Relaxed structures from a DFT study of an adlayer of atomic Si on Si-terminated C49-TiSi2(021) (axes a < c < b)

They can include metastable forms and reference structures, such as a clean host or a free molecule. Learned potentials proposed many of the starting structures, and made any amorphous part.

A slab (Si68Ti30), relaxed in rev-vdW-DF2 with the first 50 atoms held:
98
Lattice="11.7086 0 0 -1.6479 11.592 0 0 0 25" pbc="T T F"
Si 1.822 2.099 6
Si 10.859 4.418 6
Si 8.188 6.736 6
Si 5.517 9.055 6
Si 2.845 11.373 6
Si 8.806 2.053 6.371
Si 6.135 4.371 6.371
Si 3.464 6.689 6.371
Si 0.793 9.008 6.371
Si 9.83 11.326 6.371
Ti 7.108 0.096 7.026
Ti 4.437 2.414 7.026
Ti 1.766 4.732 7.026
Ti -0.906 7.051 7.026
Ti 8.132 9.369 7.026
Ti 11.299 2.226 7.299
Ti 8.627 4.544 7.299
Ti 5.956 6.863 7.299
Ti 3.285 9.181 7.299
Ti 0.614 11.499 7.299
Si 9.6 0.269 7.954
Si 6.929 2.587 7.954
Si 4.258 4.906 7.954
Si 1.586 7.224 7.954
Si -1.085 9.543 7.954
Si 4.876 0.222 8.325
Si 2.205 2.541 8.325
Si -0.466 4.859 8.325
Si 8.571 7.177 8.325
Si 5.9 9.496 8.325
Si 0.732 0.844 9.162
Si 9.77 3.162 9.162
Si 7.098 5.481 9.162
Si 4.427 7.799 9.162
Si 1.756 10.117 9.162
Si 7.717 0.797 9.533
Si 5.045 3.115 9.533
Si 2.374 5.434 9.533
Si -0.297 7.752 9.533
Si 8.74 10.07 9.533
Ti 3.347 1.158 10.188
Ti 0.676 3.477 10.188
Ti 9.713 5.795 10.188
Ti 7.042 8.114 10.188
Ti 4.371 10.432 10.188
Ti 10.209 0.97 10.46
Ti 7.538 3.289 10.46
Ti 4.866 5.607 10.46
Ti 2.195 7.926 10.46
Ti -0.476 10.244 10.46
Si 5.833 1.344 11.114
Si 3.174 3.654 11.124
Si 0.507 5.971 11.123
Si 9.552 8.296 11.097
Si 6.864 10.621 11.111
Si 1.138 1.319 11.516
Si 10.19 3.629 11.498
Si 7.495 5.957 11.504
Si 4.826 8.26 11.509
Si 2.169 10.595 11.513
Si 8.735 1.961 12.349
Si 3.376 6.589 12.338
Si 9.751 11.219 12.346
Si 6.077 4.288 12.364
Si 0.712 8.938 12.37
Si 7.617 8.797 12.648
Si 10.337 6.47 12.735
Si 3.934 1.833 12.763
Si 1.275 4.154 12.791
Si 4.946 11.129 12.756
Ti 8.615 4.502 13.322
Ti 11.267 2.215 13.365
Ti 5.916 6.866 13.415
Ti 3.253 9.148 13.36
Ti 0.6 11.474 13.36
Ti 6.471 2.054 13.533
Ti 1.138 6.723 13.549
Ti 10.127 9.018 13.535
Ti 3.825 4.378 13.559
Ti 7.502 11.298 13.593
Si 8.487 7.087 14.183
Si 5.831 9.454 14.216
Si 4.854 0.193 14.303
Si 2.188 2.512 14.305
Si -0.479 4.843 14.304
Si 8.796 2.093 14.716
Si 6.183 4.369 14.739
Si 3.46 6.686 14.711
Si 9.817 11.524 14.723
Si 0.756 9.017 14.789
Si 8.313 9.455 15.502
Si 8.016 5.391 15.833
Si 9.908 3.799 15.897
Si 4.595 8.361 15.875
Si 1.729 10.898 15.89
Si 1.542 0.955 15.956
Si 6.864 7.565 16.001
Si -1.18 9.768 16.221

A slab (Si68Ti30), relaxed in rev-vdW-DF2 with the first 50 atoms held:
98
Lattice="11.7086 0 0 -1.6479 11.592 0 0 0 25" pbc="T T F"
Si 1.822 2.099 6
Si 10.859 4.418 6
Si 8.188 6.736 6
Si 5.517 9.055 6
Si 2.845 11.373 6
Si 8.806 2.053 6.371
Si 6.135 4.371 6.371
Si 3.464 6.689 6.371
Si 0.793 9.008 6.371
Si 9.83 11.326 6.371
Ti 7.108 0.096 7.026
Ti 4.437 2.414 7.026
Ti 1.766 4.732 7.026
Ti -0.906 7.051 7.026
Ti 8.132 9.369 7.026
Ti 11.299 2.226 7.299
Ti 8.627 4.544 7.299
Ti 5.956 6.863 7.299
Ti 3.285 9.181 7.299
Ti 0.614 11.499 7.299
Si 9.6 0.269 7.954
Si 6.929 2.587 7.954
Si 4.258 4.906 7.954
Si 1.586 7.224 7.954
Si -1.085 9.543 7.954
Si 4.876 0.222 8.325
Si 2.205 2.541 8.325
Si -0.466 4.859 8.325
Si 8.571 7.177 8.325
Si 5.9 9.496 8.325
Si 0.732 0.844 9.162
Si 9.77 3.162 9.162
Si 7.098 5.481 9.162
Si 4.427 7.799 9.162
Si 1.756 10.117 9.162
Si 7.717 0.797 9.533
Si 5.045 3.115 9.533
Si 2.374 5.434 9.533
Si -0.297 7.752 9.533
Si 8.74 10.07 9.533
Ti 3.347 1.158 10.188
Ti 0.676 3.477 10.188
Ti 9.713 5.795 10.188
Ti 7.042 8.114 10.188
Ti 4.371 10.432 10.188
Ti 10.209 0.97 10.46
Ti 7.538 3.289 10.46
Ti 4.866 5.607 10.46
Ti 2.195 7.926 10.46
Ti -0.476 10.244 10.46
Si 5.828 1.347 11.119
Si 3.175 3.655 11.129
Si 0.508 5.962 11.118
Si 9.55 8.293 11.1
Si 6.874 10.621 11.094
Si 1.147 1.312 11.516
Si 10.185 3.629 11.51
Si 7.495 5.959 11.506
Si 4.832 8.261 11.505
Si 2.169 10.588 11.493
Si 3.382 6.602 12.347
Si 0.713 8.916 12.339
Si 8.726 1.963 12.354
Si 6.059 4.304 12.365
Si 9.768 11.239 12.379
Si 7.634 8.803 12.642
Si 10.331 6.459 12.735
Si 4.965 11.145 12.731
Si 3.916 1.851 12.78
Si 1.271 4.141 12.786
Ti 8.602 4.513 13.341
Ti 3.254 9.172 13.346
Ti 11.266 2.197 13.36
Ti 5.933 6.887 13.425
Ti 0.63 11.443 13.358
Ti 6.468 2.09 13.534
Ti 1.13 6.691 13.54
Ti 7.516 11.327 13.531
Ti 3.804 4.384 13.569
Ti 10.128 8.999 13.554
Si 8.515 7.105 14.197
Si 5.855 9.458 14.198
Si 4.898 0.208 14.279
Si 2.14 2.472 14.336
Si -0.489 4.81 14.296
Si 6.162 4.418 14.741
Si 3.445 6.709 14.726
Si 0.815 8.977 14.704
Si 8.781 2.067 14.764
Si -1.583 11.275 14.802
Si 8.27 9.662 15.447
Si 2.002 10.651 15.846
Si 9.852 3.878 15.91
Si 7.96 5.494 15.856
Si 4.516 8.456 15.855
Si 1.883 0.777 15.961
Si 6.824 7.738 16.032
Si 9.951 0.385 16.209

A slab (Si70Ti30), relaxed in rev-vdW-DF2 with the first 50 atoms held:
100
Lattice="11.7086 0 0 -1.6479 11.592 0 0 0 25" pbc="T T F"
Si 1.822 2.099 6
Si 10.859 4.418 6
Si 8.188 6.736 6
Si 5.517 9.055 6
Si 2.845 11.373 6
Si 8.806 2.053 6.371
Si 6.135 4.371 6.371
Si 3.464 6.689 6.371
Si 0.793 9.008 6.371
Si 9.83 11.326 6.371
Ti 7.108 0.096 7.026
Ti 4.437 2.414 7.026
Ti 1.766 4.732 7.026
Ti -0.906 7.051 7.026
Ti 8.132 9.369 7.026
Ti 11.299 2.226 7.299
Ti 8.627 4.544 7.299
Ti 5.956 6.863 7.299
Ti 3.285 9.181 7.299
Ti 0.614 11.499 7.299
Si 9.6 0.269 7.954
Si 6.929 2.587 7.954
Si 4.258 4.906 7.954
Si 1.586 7.224 7.954
Si -1.085 9.543 7.954
Si 4.876 0.222 8.325
Si 2.205 2.541 8.325
Si -0.466 4.859 8.325
Si 8.571 7.177 8.325
Si 5.9 9.496 8.325
Si 0.732 0.844 9.162
Si 9.77 3.162 9.162
Si 7.098 5.481 9.162
Si 4.427 7.799 9.162
Si 1.756 10.117 9.162
Si 7.717 0.797 9.533
Si 5.045 3.115 9.533
Si 2.374 5.434 9.533
Si -0.297 7.752 9.533
Si 8.74 10.07 9.533
Ti 3.347 1.158 10.188
Ti 0.676 3.477 10.188
Ti 9.713 5.795 10.188
Ti 7.042 8.114 10.188
Ti 4.371 10.432 10.188
Ti 10.209 0.97 10.46
Ti 7.538 3.289 10.46
Ti 4.866 5.607 10.46
Ti 2.195 7.926 10.46
Ti -0.476 10.244 10.46
Si 5.86 1.333 11.1
Si 3.161 3.666 11.097
Si 0.489 5.981 11.119
Si 9.545 8.309 11.108
Si 6.864 10.6 11.113
Si 1.119 1.294 11.485
Si 10.164 3.614 11.508
Si 7.474 5.916 11.504
Si 4.821 8.249 11.492
Si 2.168 10.558 11.496
Si 6.03 4.248 12.348
Si 3.359 6.579 12.341
Si 8.722 1.912 12.36
Si 0.702 8.897 12.357
Si 9.775 11.212 12.373
Si 3.965 1.85 12.671
Si 10.248 6.507 12.723
Si 1.244 4.191 12.751
Si 7.644 8.756 12.771
Si 4.928 11.147 12.757
Ti 8.595 4.478 13.35
Ti 3.264 9.115 13.343
Ti 0.639 11.48 13.276
Ti 11.264 2.182 13.373
Ti 5.875 6.815 13.36
Ti 7.572 11.267 13.519
Ti 6.446 2.077 13.563
Ti 3.796 4.345 13.551
Ti 1.093 6.713 13.569
Ti 10.144 8.99 13.63
Si 2.113 2.415 14.131
Si 5.81 9.46 14.24
Si -0.603 4.838 14.274
Si 8.367 6.958 14.274
Si 4.767 0.216 14.351
Si 3.458 6.656 14.707
Si 0.944 9.201 14.738
Si 8.854 1.968 14.75
Si 6.267 4.532 14.752
Si -1.528 11.558 14.784
Si -0.342 7.381 15.537
Si 4.913 2.731 15.562
Si 8.667 10.147 15.754
Si 10.414 3.317 15.898
Si 4.5 8.415 15.872
Si 2.763 10.11 15.946
Si 0.715 1.965 16.033
Si 6.507 11.203 15.992
Si 2.822 3.732 16.076
Si 9.201 7.888 16.257

A slab (Si70Ti30), relaxed in rev-vdW-DF2 with the first 50 atoms held:
100
Lattice="11.7086 0 0 -1.6479 11.592 0 0 0 25" pbc="T T F"
Si 1.822 2.099 6
Si 10.859 4.418 6
Si 8.188 6.736 6
Si 5.517 9.055 6
Si 2.845 11.373 6
Si 8.806 2.053 6.371
Si 6.135 4.371 6.371
Si 3.464 6.689 6.371
Si 0.793 9.008 6.371
Si 9.83 11.326 6.371
Ti 7.108 0.096 7.026
Ti 4.437 2.414 7.026
Ti 1.766 4.732 7.026
Ti -0.906 7.051 7.026
Ti 8.132 9.369 7.026
Ti 11.299 2.226 7.299
Ti 8.627 4.544 7.299
Ti 5.956 6.863 7.299
Ti 3.285 9.181 7.299
Ti 0.614 11.499 7.299
Si 9.6 0.269 7.954
Si 6.929 2.587 7.954
Si 4.258 4.906 7.954
Si 1.586 7.224 7.954
Si -1.085 9.543 7.954
Si 4.876 0.222 8.325
Si 2.205 2.541 8.325
Si -0.466 4.859 8.325
Si 8.571 7.177 8.325
Si 5.9 9.496 8.325
Si 0.732 0.844 9.162
Si 9.77 3.162 9.162
Si 7.098 5.481 9.162
Si 4.427 7.799 9.162
Si 1.756 10.117 9.162
Si 7.717 0.797 9.533
Si 5.045 3.115 9.533
Si 2.374 5.434 9.533
Si -0.297 7.752 9.533
Si 8.74 10.07 9.533
Ti 3.347 1.158 10.188
Ti 0.676 3.477 10.188
Ti 9.713 5.795 10.188
Ti 7.042 8.114 10.188
Ti 4.371 10.432 10.188
Ti 10.209 0.97 10.46
Ti 7.538 3.289 10.46
Ti 4.866 5.607 10.46
Ti 2.195 7.926 10.46
Ti -0.476 10.244 10.46
Si 5.837 1.342 11.116
Si 3.18 3.663 11.099
Si 0.512 5.96 11.121
Si 9.55 8.298 11.108
Si 6.859 10.615 11.102
Si 1.119 1.287 11.494
Si 10.176 3.605 11.5
Si 7.489 5.921 11.49
Si 4.808 8.259 11.486
Si 2.154 10.565 11.505
Si 6.058 4.253 12.331
Si 3.354 6.588 12.343
Si 8.717 1.913 12.36
Si 0.687 8.897 12.358
Si 9.763 11.194 12.36
Si 3.901 1.883 12.735
Si 10.301 6.474 12.697
Si 7.608 8.808 12.703
Si 1.317 4.133 12.809
Si 4.933 11.139 12.759
Ti 8.635 4.475 13.341
Ti 5.871 6.838 13.312
Ti 3.248 9.125 13.348
Ti 0.612 11.491 13.315
Ti 11.252 2.174 13.354
Ti 7.565 11.26 13.541
Ti 6.448 2.094 13.563
Ti 3.856 4.38 13.559
Ti 1.099 6.707 13.567
Ti 10.123 8.954 13.637
Si 8.374 6.991 14.101
Si -0.53 4.773 14.228
Si 5.814 9.447 14.25
Si 4.776 0.192 14.325
Si 2.08 2.389 14.366
Si 8.83 1.971 14.745
Si 6.285 4.528 14.738
Si 3.464 6.66 14.718
Si 0.903 9.204 14.745
Si -1.585 11.572 14.742
Si 4.874 2.676 15.488
Si -0.25 7.33 15.618
Si 9.978 3.67 15.906
Si 8.206 5.343 15.929
Si 4.46 8.445 15.878
Si 2.717 10.135 15.947
Si 8.685 10.221 15.899
Si 6.478 11.194 15.993
Si 2.912 3.728 16.138
Si 9.247 7.879 16.162

A slab (Si70Ti30), relaxed in rev-vdW-DF2 with the first 50 atoms held:
100
Lattice="11.7086 0 0 -1.6479 11.592 0 0 0 25" pbc="T T F"
Si 1.822 2.099 6
Si 10.859 4.418 6
Si 8.188 6.736 6
Si 5.517 9.055 6
Si 2.845 11.373 6
Si 8.806 2.053 6.371
Si 6.135 4.371 6.371
Si 3.464 6.689 6.371
Si 0.793 9.008 6.371
Si 9.83 11.326 6.371
Ti 7.108 0.096 7.026
Ti 4.437 2.414 7.026
Ti 1.766 4.732 7.026
Ti -0.906 7.051 7.026
Ti 8.132 9.369 7.026
Ti 11.299 2.226 7.299
Ti 8.627 4.544 7.299
Ti 5.956 6.863 7.299
Ti 3.285 9.181 7.299
Ti 0.614 11.499 7.299
Si 9.6 0.269 7.954
Si 6.929 2.587 7.954
Si 4.258 4.906 7.954
Si 1.586 7.224 7.954
Si -1.085 9.543 7.954
Si 4.876 0.222 8.325
Si 2.205 2.541 8.325
Si -0.466 4.859 8.325
Si 8.571 7.177 8.325
Si 5.9 9.496 8.325
Si 0.732 0.844 9.162
Si 9.77 3.162 9.162
Si 7.098 5.481 9.162
Si 4.427 7.799 9.162
Si 1.756 10.117 9.162
Si 7.717 0.797 9.533
Si 5.045 3.115 9.533
Si 2.374 5.434 9.533
Si -0.297 7.752 9.533
Si 8.74 10.07 9.533
Ti 3.347 1.158 10.188
Ti 0.676 3.477 10.188
Ti 9.713 5.795 10.188
Ti 7.042 8.114 10.188
Ti 4.371 10.432 10.188
Ti 10.209 0.97 10.46
Ti 7.538 3.289 10.46
Ti 4.866 5.607 10.46
Ti 2.195 7.926 10.46
Ti -0.476 10.244 10.46
Si 5.837 1.342 11.13
Si 3.189 3.661 11.101
Si 0.511 5.967 11.128
Si 9.538 8.3 11.124
Si 6.86 10.626 11.114
Si 1.119 1.281 11.494
Si 10.171 3.611 11.498
Si 7.471 5.906 11.485
Si 4.801 8.246 11.48
Si 2.142 10.583 11.503
Si 8.697 1.954 12.348
Si 6.007 4.232 12.311
Si 9.725 11.193 12.328
Si 3.376 6.554 12.351
Si 0.698 8.898 12.37
Si 1.307 4.104 12.742
Si 7.607 8.838 12.716
Si 3.889 1.849 12.751
Si 10.332 6.484 12.759
Si 4.936 11.162 12.793
Ti 11.243 2.175 13.345
Ti 5.902 6.856 13.302
Ti 3.241 9.154 13.316
Ti 8.616 4.5 13.36
Ti 0.558 11.41 13.36
Ti 6.415 2.076 13.593
Ti 3.79 4.353 13.612
Ti 1.17 6.676 13.601
Ti 7.491 11.331 13.554
Ti 10.121 8.974 13.656
Si -0.468 4.764 14.234
Si 8.386 7.012 14.151
Si 5.737 9.388 14.233
Si 4.739 0.18 14.286
Si 2.012 2.288 14.273
Si 8.776 2.059 14.724
Si 6.389 4.639 14.677
Si 0.798 9.05 14.737
Si 9.878 11.406 14.655
Si 3.543 7.075 14.765
Si 2.051 5.336 15.545
Si 5.237 2.896 15.761
Si 2.508 10.186 15.842
Si 10.096 3.607 15.905
Si 6.784 8.153 15.901
Si 8.465 5.323 16.068
Si 5.292 6.424 16.134
Si 2.927 3.272 16.173
Si 9.126 7.748 16.293
Si 6.358 4.588 17.232

A slab (Si70Ti30), relaxed in rev-vdW-DF2 with the first 50 atoms held:
100
Lattice="11.7086 0 0 -1.6479 11.592 0 0 0 25" pbc="T T F"
Si 1.822 2.099 6
Si 10.859 4.418 6
Si 8.188 6.736 6
Si 5.517 9.055 6
Si 2.845 11.373 6
Si 8.806 2.053 6.371
Si 6.135 4.371 6.371
Si 3.464 6.689 6.371
Si 0.793 9.008 6.371
Si 9.83 11.326 6.371
Ti 7.108 0.096 7.026
Ti 4.437 2.414 7.026
Ti 1.766 4.732 7.026
Ti -0.906 7.051 7.026
Ti 8.132 9.369 7.026
Ti 11.299 2.226 7.299
Ti 8.627 4.544 7.299
Ti 5.956 6.863 7.299
Ti 3.285 9.181 7.299
Ti 0.614 11.499 7.299
Si 9.6 0.269 7.954
Si 6.929 2.587 7.954
Si 4.258 4.906 7.954
Si 1.586 7.224 7.954
Si -1.085 9.543 7.954
Si 4.876 0.222 8.325
Si 2.205 2.541 8.325
Si -0.466 4.859 8.325
Si 8.571 7.177 8.325
Si 5.9 9.496 8.325
Si 0.732 0.844 9.162
Si 9.77 3.162 9.162
Si 7.098 5.481 9.162
Si 4.427 7.799 9.162
Si 1.756 10.117 9.162
Si 7.717 0.797 9.533
Si 5.045 3.115 9.533
Si 2.374 5.434 9.533
Si -0.297 7.752 9.533
Si 8.74 10.07 9.533
Ti 3.347 1.158 10.188
Ti 0.676 3.477 10.188
Ti 9.713 5.795 10.188
Ti 7.042 8.114 10.188
Ti 4.371 10.432 10.188
Ti 10.209 0.97 10.46
Ti 7.538 3.289 10.46
Ti 4.866 5.607 10.46
Ti 2.195 7.926 10.46
Ti -0.476 10.244 10.46
Si 5.846 1.34 11.105
Si 3.172 3.667 11.118
Si 0.511 5.957 11.122
Si 9.549 8.303 11.107
Si 6.859 10.609 11.104
Si 1.133 1.302 11.506
Si 10.17 3.606 11.485
Si 7.481 5.925 11.489
Si 4.809 8.254 11.489
Si 2.15 10.564 11.505
Si 8.704 1.912 12.343
Si 3.357 6.583 12.342
Si 6.05 4.266 12.352
Si 0.691 8.896 12.371
Si 9.771 11.213 12.377
Si 3.936 1.853 12.69
Si 10.292 6.479 12.693
Si 7.622 8.798 12.715
Si 1.298 4.123 12.816
Si 4.915 11.15 12.766
Ti 11.218 2.172 13.345
Ti 8.625 4.468 13.317
Ti 5.883 6.834 13.328
Ti 0.625 11.507 13.332
Ti 3.247 9.118 13.351
Ti 6.454 2.087 13.548
Ti 7.557 11.265 13.524
Ti 3.819 4.38 13.573
Ti 1.103 6.696 13.576
Ti 10.129 8.951 13.649
Si 8.379 6.963 14.133
Si -0.548 4.792 14.21
Si 5.806 9.445 14.226
Si 4.765 0.249 14.381
Si 2.227 2.434 14.383
Si 8.791 1.937 14.732
Si 3.467 6.695 14.708
Si 6.231 4.487 14.774
Si 0.913 9.199 14.759
Si -1.598 11.522 14.781
Si 4.7 2.672 15.475
Si -0.275 7.346 15.619
Si 8.59 10.11 15.805
Si 0.545 1.938 15.949
Si 10.202 3.445 15.869
Si 8.253 5.218 15.92
Si 4.492 8.458 15.889
Si 2.737 10.132 15.954
Si 6.447 11.173 15.997
Si 9.21 7.815 16.219

A slab (Si73Ti30), relaxed in rev-vdW-DF2 with the first 50 atoms held:
103
Lattice="11.7086 0 0 -1.6479 11.592 0 0 0 25" pbc="T T F"
Si 1.822 2.099 6
Si 10.859 4.418 6
Si 8.188 6.736 6
Si 5.517 9.055 6
Si 2.845 11.373 6
Si 8.806 2.053 6.371
Si 6.135 4.371 6.371
Si 3.464 6.689 6.371
Si 0.793 9.008 6.371
Si 9.83 11.326 6.371
Ti 7.108 0.096 7.026
Ti 4.437 2.414 7.026
Ti 1.766 4.732 7.026
Ti -0.906 7.051 7.026
Ti 8.132 9.369 7.026
Ti 11.299 2.226 7.299
Ti 8.627 4.544 7.299
Ti 5.956 6.863 7.299
Ti 3.285 9.181 7.299
Ti 0.614 11.499 7.299
Si 9.6 0.269 7.954
Si 6.929 2.587 7.954
Si 4.258 4.906 7.954
Si 1.586 7.224 7.954
Si -1.085 9.543 7.954
Si 4.876 0.222 8.325
Si 2.205 2.541 8.325
Si -0.466 4.859 8.325
Si 8.571 7.177 8.325
Si 5.9 9.496 8.325
Si 0.732 0.844 9.162
Si 9.77 3.162 9.162
Si 7.098 5.481 9.162
Si 4.427 7.799 9.162
Si 1.756 10.117 9.162
Si 7.717 0.797 9.533
Si 5.045 3.115 9.533
Si 2.374 5.434 9.533
Si -0.297 7.752 9.533
Si 8.74 10.07 9.533
Ti 3.347 1.158 10.188
Ti 0.676 3.477 10.188
Ti 9.713 5.795 10.188
Ti 7.042 8.114 10.188
Ti 4.371 10.432 10.188
Ti 10.209 0.97 10.46
Ti 7.538 3.289 10.46
Ti 4.866 5.607 10.46
Ti 2.195 7.926 10.46
Ti -0.476 10.244 10.46
Si 5.847 1.35 11.135
Si 3.173 3.673 11.118
Si 0.497 5.963 11.084
Si 9.549 8.282 11.135
Si 6.886 10.604 11.113
Si 1.119 1.263 11.492
Si 10.158 3.605 11.467
Si 7.447 5.909 11.463
Si 4.827 8.264 11.501
Si 2.111 10.567 11.496
Si 3.36 6.587 12.33
Si 0.643 8.875 12.318
Si 8.724 1.937 12.384
Si 6.014 4.262 12.425
Si 9.712 11.187 12.372
Si 1.281 4.159 12.711
Si 10.357 6.435 12.736
Si 7.662 8.789 12.692
Si 5.018 11.137 12.703
Si 3.892 1.9 12.777
Ti 8.568 4.518 13.246
Ti 11.282 2.217 13.273
Ti 5.931 6.821 13.344
Ti 3.246 9.184 13.346
Ti 0.566 11.455 13.417
Ti 1.126 6.708 13.46
Ti 6.481 2.069 13.632
Ti 3.759 4.375 13.624
Ti 7.506 11.275 13.591
Ti 10.136 8.967 13.658
Si 4.807 0.13 14.112
Si 8.452 6.933 14.174
Si 1.994 2.367 14.301
Si 5.82 9.356 14.259
Si -0.551 4.633 14.425
Si 9.154 2.493 14.73
Si 3.541 6.861 14.7
Si 0.939 9.12 14.699
Si 9.968 11.572 14.747
Si 6.538 4.755 14.877
Si 1.7 5.431 15.534
Si 7.988 0.705 15.662
Si 5.031 3.246 15.725
Si 9.193 4.993 15.856
Si 6.424 7.564 15.882
Si 4.163 8.787 15.929
Si 8.251 9.148 15.922
Si 2.431 10.536 16.07
Si 5.721 1.028 16.231
Si 0.449 7.438 16.192
Si 9.776 7.404 16.197
Si 2.688 3.392 16.321
Si 8.373 11.406 16.499

A slab (Si73Ti30), relaxed in rev-vdW-DF2 with the first 50 atoms held:
103
Lattice="11.7086 0 0 -1.6479 11.592 0 0 0 25" pbc="T T F"
Si 1.822 2.099 6
Si 10.859 4.418 6
Si 8.188 6.736 6
Si 5.517 9.055 6
Si 2.845 11.373 6
Si 8.806 2.053 6.371
Si 6.135 4.371 6.371
Si 3.464 6.689 6.371
Si 0.793 9.008 6.371
Si 9.83 11.326 6.371
Ti 7.108 0.096 7.026
Ti 4.437 2.414 7.026
Ti 1.766 4.732 7.026
Ti -0.906 7.051 7.026
Ti 8.132 9.369 7.026
Ti 11.299 2.226 7.299
Ti 8.627 4.544 7.299
Ti 5.956 6.863 7.299
Ti 3.285 9.181 7.299
Ti 0.614 11.499 7.299
Si 9.6 0.269 7.954
Si 6.929 2.587 7.954
Si 4.258 4.906 7.954
Si 1.586 7.224 7.954
Si -1.085 9.543 7.954
Si 4.876 0.222 8.325
Si 2.205 2.541 8.325
Si -0.466 4.859 8.325
Si 8.571 7.177 8.325
Si 5.9 9.496 8.325
Si 0.732 0.844 9.162
Si 9.77 3.162 9.162
Si 7.098 5.481 9.162
Si 4.427 7.799 9.162
Si 1.756 10.117 9.162
Si 7.717 0.797 9.533
Si 5.045 3.115 9.533
Si 2.374 5.434 9.533
Si -0.297 7.752 9.533
Si 8.74 10.07 9.533
Ti 3.347 1.158 10.188
Ti 0.676 3.477 10.188
Ti 9.713 5.795 10.188
Ti 7.042 8.114 10.188
Ti 4.371 10.432 10.188
Ti 10.209 0.97 10.46
Ti 7.538 3.289 10.46
Ti 4.866 5.607 10.46
Ti 2.195 7.926 10.46
Ti -0.476 10.244 10.46
Si 5.855 1.338 11.116
Si 3.179 3.671 11.099
Si 0.496 5.98 11.103
Si 9.549 8.293 11.124
Si 6.883 10.612 11.111
Si 1.106 1.266 11.473
Si 10.137 3.627 11.481
Si 7.478 5.916 11.491
Si 4.818 8.24 11.504
Si 2.136 10.552 11.478
Si 8.689 1.926 12.35
Si 0.684 8.894 12.343
Si 6.03 4.231 12.385
Si 3.363 6.572 12.358
Si 9.701 11.221 12.384
Si 7.634 8.78 12.649
Si 3.954 1.877 12.692
Si 1.29 4.172 12.666
Si 4.981 11.099 12.708
Si 10.336 6.487 12.779
Ti 11.28 2.233 13.27
Ti 8.585 4.514 13.34
Ti 5.96 6.82 13.345
Ti 0.568 11.439 13.319
Ti 3.231 9.129 13.359
Ti 1.131 6.681 13.546
Ti 10.13 9.035 13.622
Ti 7.487 11.284 13.65
Ti 6.437 2.011 13.668
Ti 3.743 4.362 13.653
Si 4.715 0.066 14.083
Si 2.037 2.32 14.088
Si 8.493 7.052 14.219
Si 5.826 9.362 14.23
Si -0.468 4.753 14.278
Si 8.957 2.282 14.693
Si 0.8 9.029 14.714
Si 6.231 4.476 14.765
Si 3.596 6.816 14.756
Si 9.96 11.587 14.806
Si 8.269 9.33 15.489
Si 7.788 0.5 15.699
Si 1.866 5.537 15.707
Si 0.167 2.41 15.871
Si 6.576 7.656 15.926
Si 4.269 8.742 15.947
Si 9.853 4.019 16.043
Si 7.937 5.558 15.996
Si 2.421 10.316 15.968
Si 2.611 3.365 16.099
Si 5.529 0.899 16.215
Si 4.987 3.212 16.38
Si 8.268 11.403 16.542

A slab (Si73Ti30), relaxed in rev-vdW-DF2 with the first 50 atoms held:
103
Lattice="11.7086 0 0 -1.6479 11.592 0 0 0 25" pbc="T T F"
Si 1.822 2.099 6
Si 10.859 4.418 6
Si 8.188 6.736 6
Si 5.517 9.055 6
Si 2.845 11.373 6
Si 8.806 2.053 6.371
Si 6.135 4.371 6.371
Si 3.464 6.689 6.371
Si 0.793 9.008 6.371
Si 9.83 11.326 6.371
Ti 7.108 0.096 7.026
Ti 4.437 2.414 7.026
Ti 1.766 4.732 7.026
Ti -0.906 7.051 7.026
Ti 8.132 9.369 7.026
Ti 11.299 2.226 7.299
Ti 8.627 4.544 7.299
Ti 5.956 6.863 7.299
Ti 3.285 9.181 7.299
Ti 0.614 11.499 7.299
Si 9.6 0.269 7.954
Si 6.929 2.587 7.954
Si 4.258 4.906 7.954
Si 1.586 7.224 7.954
Si -1.085 9.543 7.954
Si 4.876 0.222 8.325
Si 2.205 2.541 8.325
Si -0.466 4.859 8.325
Si 8.571 7.177 8.325
Si 5.9 9.496 8.325
Si 0.732 0.844 9.162
Si 9.77 3.162 9.162
Si 7.098 5.481 9.162
Si 4.427 7.799 9.162
Si 1.756 10.117 9.162
Si 7.717 0.797 9.533
Si 5.045 3.115 9.533
Si 2.374 5.434 9.533
Si -0.297 7.752 9.533
Si 8.74 10.07 9.533
Ti 3.347 1.158 10.188
Ti 0.676 3.477 10.188
Ti 9.713 5.795 10.188
Ti 7.042 8.114 10.188
Ti 4.371 10.432 10.188
Ti 10.209 0.97 10.46
Ti 7.538 3.289 10.46
Ti 4.866 5.607 10.46
Ti 2.195 7.926 10.46
Ti -0.476 10.244 10.46
Si 5.845 1.347 11.127
Si 3.178 3.652 11.099
Si 0.504 5.966 11.087
Si 9.552 8.299 11.106
Si 6.857 10.611 11.087
Si 1.114 1.284 11.499
Si 10.17 3.606 11.499
Si 7.475 5.92 11.484
Si 4.819 8.242 11.497
Si 2.135 10.56 11.497
Si 8.686 1.964 12.346
Si 0.682 8.872 12.317
Si 6.078 4.256 12.407
Si 3.393 6.557 12.364
Si 9.706 11.197 12.377
Si 3.911 1.844 12.73
Si 1.296 4.165 12.699
Si 10.312 6.505 12.666
Si 7.676 8.822 12.678
Si 4.935 11.132 12.722
Ti 8.63 4.553 13.333
Ti 0.544 11.462 13.312
Ti 11.269 2.168 13.387
Ti 5.956 6.854 13.364
Ti 3.24 9.134 13.362
Ti 3.85 4.316 13.543
Ti 1.13 6.682 13.496
Ti 7.405 11.386 13.503
Ti 10.204 8.959 13.616
Ti 6.425 2.025 13.673
Si 4.702 0.066 14.172
Si 5.84 9.357 14.18
Si 2.109 2.479 14.28
Si -0.524 4.805 14.256
Si 8.446 7.071 14.259
Si 8.988 2.292 14.737
Si 0.882 9.089 14.705
Si 6.492 4.734 14.816
Si 3.486 6.605 14.764
Si 9.754 11.295 14.775
Si -0.18 7.079 15.594
Si 9.221 5.12 15.802
Si 7.499 10.298 15.832
Si 5.018 3.34 15.857
Si 4.294 8.521 15.859
Si 7.867 0.723 15.963
Si 0.88 1.38 15.977
Si 10.902 3.137 15.961
Si 2.802 4.309 15.989
Si 2.539 10.171 16.05
Si 5.54 1.043 16.248
Si 6.685 7.938 16.175
Si 9.376 7.439 16.548
